Relaxed structures from a DFT study of CH3 adsorbed on Al-terminated Al3Ti(110)

They can include metastable forms and reference structures, such as a clean host or a free molecule. Learned potentials proposed many of the starting structures, and made any amorphous part.

A slab (Al66CH3Ti18), relaxed in rev-vdW-DF2 with the first 48 atoms held:
88
Lattice="10.842 0 0 -2.7105 12.9145 0 0 0 25" pbc="T T F"
Al 1.355 2.152 6
Al 4.066 2.152 6
Al 6.776 2.152 6
Al 9.487 2.152 6
Al -1.355 6.457 6
Al 1.355 6.457 6
Al 4.066 6.457 6
Al 6.776 6.457 6
Al -1.355 10.762 6
Al 1.355 10.762 6
Al 4.066 10.762 6
Al 6.776 10.762 6
Al 0 0 7.355
Ti 2.711 0 7.355
Al 5.421 0 7.355
Ti 8.132 0 7.355
Ti 0 4.305 7.355
Al 2.71 4.305 7.355
Ti 5.421 4.305 7.355
Al 8.132 4.305 7.355
Al 0 8.61 7.355
Ti 2.711 8.61 7.355
Al 5.421 8.61 7.355
Ti 8.131 8.61 7.355
Al 1.355 2.152 8.71
Al 4.066 2.152 8.71
Al 6.776 2.152 8.71
Al 9.487 2.152 8.71
Al -1.355 6.457 8.71
Al 1.355 6.457 8.71
Al 4.066 6.457 8.71
Al 6.776 6.457 8.71
Al -1.355 10.762 8.71
Al 1.355 10.762 8.71
Al 4.066 10.762 8.71
Al 6.776 10.762 8.71
Ti 0 0 10.066
Al 2.711 0 10.066
Ti 5.421 0 10.066
Al 8.132 0 10.066
Al 0 4.305 10.066
Ti 2.71 4.305 10.066
Al 5.421 4.305 10.066
Ti 8.132 4.305 10.066
Ti 0 8.61 10.066
Al 2.711 8.61 10.066
Ti 5.421 8.61 10.066
Al 8.131 8.61 10.066
Al 1.359 2.152 11.367
Al 4.066 2.152 11.405
Al 6.772 2.153 11.368
Al -1.351 6.455 11.409
Al 1.359 6.458 11.409
Al 4.074 6.461 11.409
Al 6.781 6.455 11.406
Al -1.36 10.765 11.406
Al 1.347 10.758 11.409
Al 4.062 10.762 11.409
Al 6.772 10.764 11.408
Al 9.486 2.152 11.488
Ti 2.705 0.001 12.771
Ti 0.023 4.309 12.762
Ti 5.427 4.305 12.771
Ti 2.711 8.61 12.786
Ti 8.132 8.61 12.787
Ti 5.399 12.912 12.762
Al 10.822 0.047 12.981
Al 2.725 4.326 12.953
Al 8.153 4.26 12.977
Al 0 8.606 12.969
Al 5.421 8.614 12.968
Al 2.697 12.895 12.953
Al 6.748 2.132 13.995
Al 1.384 2.177 13.994
Al 4.066 2.153 14.051
Al -1.346 6.436 14.062
Al 1.357 6.452 14.064
Al 4.072 6.458 14.066
Al 6.782 6.456 14.057
Al -1.361 10.764 14.057
Al 1.349 10.762 14.066
Al 4.064 10.768 14.064
Al 6.768 10.782 14.062
Al 9.491 2.155 14.366
C 9.445 2.157 16.373
H 8.902 3.05 16.726
H 8.925 1.265 16.753
H -0.388 2.187 16.814

A slab (Al66CH3Ti18), relaxed in rev-vdW-DF2 with the first 48 atoms held:
88
Lattice="10.842 0 0 -2.7105 12.9145 0 0 0 25" pbc="T T F"
Al 1.355 2.152 6
Al 4.066 2.152 6
Al 6.776 2.152 6
Al 9.487 2.152 6
Al -1.355 6.457 6
Al 1.355 6.457 6
Al 4.066 6.457 6
Al 6.776 6.457 6
Al -1.355 10.762 6
Al 1.355 10.762 6
Al 4.066 10.762 6
Al 6.776 10.762 6
Al 0 0 7.355
Ti 2.711 0 7.355
Al 5.421 0 7.355
Ti 8.132 0 7.355
Ti 0 4.305 7.355
Al 2.71 4.305 7.355
Ti 5.421 4.305 7.355
Al 8.132 4.305 7.355
Al 0 8.61 7.355
Ti 2.711 8.61 7.355
Al 5.421 8.61 7.355
Ti 8.131 8.61 7.355
Al 1.355 2.152 8.71
Al 4.066 2.152 8.71
Al 6.776 2.152 8.71
Al 9.487 2.152 8.71
Al -1.355 6.457 8.71
Al 1.355 6.457 8.71
Al 4.066 6.457 8.71
Al 6.776 6.457 8.71
Al -1.355 10.762 8.71
Al 1.355 10.762 8.71
Al 4.066 10.762 8.71
Al 6.776 10.762 8.71
Ti 0 0 10.066
Al 2.711 0 10.066
Ti 5.421 0 10.066
Al 8.132 0 10.066
Al 0 4.305 10.066
Ti 2.71 4.305 10.066
Al 5.421 4.305 10.066
Ti 8.132 4.305 10.066
Ti 0 8.61 10.066
Al 2.711 8.61 10.066
Ti 5.421 8.61 10.066
Al 8.131 8.61 10.066
Al 6.768 2.148 11.409
Al 1.351 2.155 11.409
Al 4.061 2.155 11.406
Al 9.483 2.152 11.409
Al 4.07 6.457 11.368
Al 6.777 6.457 11.405
Al 9.483 6.457 11.367
Al -1.351 10.759 11.406
Al 1.36 10.76 11.408
Al 4.069 10.762 11.409
Al 6.784 10.766 11.409
Al 1.356 6.457 11.488
Ti 2.71 0 12.787
Ti 8.131 0 12.785
Ti -0.023 4.301 12.762
Ti 5.415 4.305 12.771
Ti 2.733 8.613 12.761
Ti 8.136 8.609 12.771
Al 0 0.004 12.968
Al 2.689 4.35 12.978
Al 8.117 4.284 12.953
Al 0.02 8.563 12.981
Al 5.435 8.63 12.953
Al 2.71 12.91 12.968
Al 9.457 6.433 13.994
Al 4.093 6.479 13.995
Al 1.346 2.174 14.062
Al 4.06 2.154 14.057
Al 6.77 2.151 14.066
Al 9.485 2.157 14.063
Al 6.775 6.457 14.051
Al 1.364 10.742 14.062
Al -1.35 10.76 14.057
Al 4.067 10.757 14.064
Al 6.782 10.762 14.066
Al 1.352 6.455 14.366
C 1.395 6.457 16.373
H 1.981 5.594 16.729
H 1.872 7.375 16.749
H 0.389 6.38 16.814

A slab (Al66CH3Ti18), relaxed in rev-vdW-DF2 with the first 48 atoms held:
88
Lattice="10.842 0 0 -2.7105 12.9145 0 0 0 25" pbc="T T F"
Al 1.355 2.152 6
Al 4.066 2.152 6
Al 6.776 2.152 6
Al 9.487 2.152 6
Al -1.355 6.457 6
Al 1.355 6.457 6
Al 4.066 6.457 6
Al 6.776 6.457 6
Al -1.355 10.762 6
Al 1.355 10.762 6
Al 4.066 10.762 6
Al 6.776 10.762 6
Al 0 0 7.355
Ti 2.711 0 7.355
Al 5.421 0 7.355
Ti 8.132 0 7.355
Ti 0 4.305 7.355
Al 2.71 4.305 7.355
Ti 5.421 4.305 7.355
Al 8.132 4.305 7.355
Al 0 8.61 7.355
Ti 2.711 8.61 7.355
Al 5.421 8.61 7.355
Ti 8.131 8.61 7.355
Al 1.355 2.152 8.71
Al 4.066 2.152 8.71
Al 6.776 2.152 8.71
Al 9.487 2.152 8.71
Al -1.355 6.457 8.71
Al 1.355 6.457 8.71
Al 4.066 6.457 8.71
Al 6.776 6.457 8.71
Al -1.355 10.762 8.71
Al 1.355 10.762 8.71
Al 4.066 10.762 8.71
Al 6.776 10.762 8.71
Ti 0 0 10.066
Al 2.711 0 10.066
Ti 5.421 0 10.066
Al 8.132 0 10.066
Al 0 4.305 10.066
Ti 2.71 4.305 10.066
Al 5.421 4.305 10.066
Ti 8.132 4.305 10.066
Ti 0 8.61 10.066
Al 2.711 8.61 10.066
Ti 5.421 8.61 10.066
Al 8.131 8.61 10.066
Al 1.359 2.152 11.368
Al 4.066 2.152 11.405
Al 6.772 2.153 11.367
Al -1.351 6.455 11.409
Al 1.359 6.458 11.409
Al 4.074 6.461 11.409
Al 6.781 6.455 11.406
Al -1.36 10.765 11.406
Al 1.347 10.758 11.409
Al 4.062 10.762 11.409
Al 6.772 10.764 11.408
Al 9.486 2.152 11.489
Ti 2.706 0 12.771
Ti 0.023 4.309 12.761
Ti 5.427 4.304 12.771
Ti 2.711 8.61 12.786
Ti 8.132 8.61 12.787
Ti 5.399 12.912 12.763
Al 10.821 0.047 12.982
Al 2.725 4.325 12.954
Al 8.152 4.26 12.977
Al 0 8.606 12.969
Al 5.422 8.614 12.968
Al 2.697 12.894 12.953
Al 6.749 2.129 13.994
Al 1.384 2.174 13.994
Al 4.066 2.153 14.051
Al -1.345 6.436 14.063
Al 1.358 6.452 14.064
Al 4.073 6.458 14.066
Al 6.782 6.456 14.057
Al -1.361 10.764 14.057
Al 1.349 10.762 14.066
Al 4.065 10.768 14.064
Al 6.768 10.782 14.062
Al 9.491 2.163 14.366
C 9.455 2.149 16.372
H 9.341 1.114 16.733
H 8.599 2.733 16.748
H -0.471 2.575 16.81
